Relaxed crystal structures

GeOF2 (C2/c), relaxed in r2SCAN+D4:
{"group": "C2/c", "cell": {"a": 8.01, "b": 4.966, "c": 6.514, "beta": 139.31}, "sites": [["Ge", "4a", 0, 0, 0], ["O", "4e", 0, 0.1228, 0.25], ["F", "8f", 0.3179, 0.1845, 0.2501]]}

GeSeF2 (I-4m2), relaxed in r2SCAN+D4:
{"group": "I-4m2", "cell": {"a": 3.735, "c": 21.547}, "sites": [["Ge", "2a", 0, 0, 0], ["Ge", "2d", 0, 0.5, 0.75], ["Se", "4f", 0, 0.5, 0.0692], ["F", "4f", 0, 0.5, 0.8287], ["F", "4e", 0, 0, 0.2499]]}

GeSF2 (I-4m2), relaxed in r2SCAN+D4:
{"group": "I-4m2", "cell": {"a": 3.675, "c": 20.538}, "sites": [["Ge", "2a", 0, 0, 0], ["Ge", "2d", 0, 0.5, 0.75], ["S", "4f", 0, 0.5, 0.0656], ["F", "4f", 0, 0.5, 0.8326], ["F", "4e", 0, 0, 0.2499]]}

Ge2SeSF4 (Imm2), relaxed in r2SCAN+D4:
{"group": "Imm2", "cell": {"a": 3.682, "b": 3.729, "c": 21.033}, "sites": [["Ge", "2a", 0, 0, 0], ["Ge", "2b", 0, 0.5, 0.7574], ["Se", "2b", 0, 0.5, 0.0706], ["S", "2b", 0, 0.5, 0.4356], ["F", "2b", 0, 0.5, 0.838], ["F", "2b", 0, 0.5, 0.6766], ["F", "2a", 0, 0, 0.257], ["F", "2a", 0, 0, 0.7572]]}

GeSF2 (Cmc21), relaxed in r2SCAN+D4:
{"group": "Cmc2_1", "cell": {"a": 9.312, "b": 5.974, "c": 5.764}, "sites": [["Ge", "4a", 0, 0.8526, 0], ["S", "4a", 0, 0.8015, 0.3759], ["F", "8b", 0.1416, 0.7044, 0.8848]]}
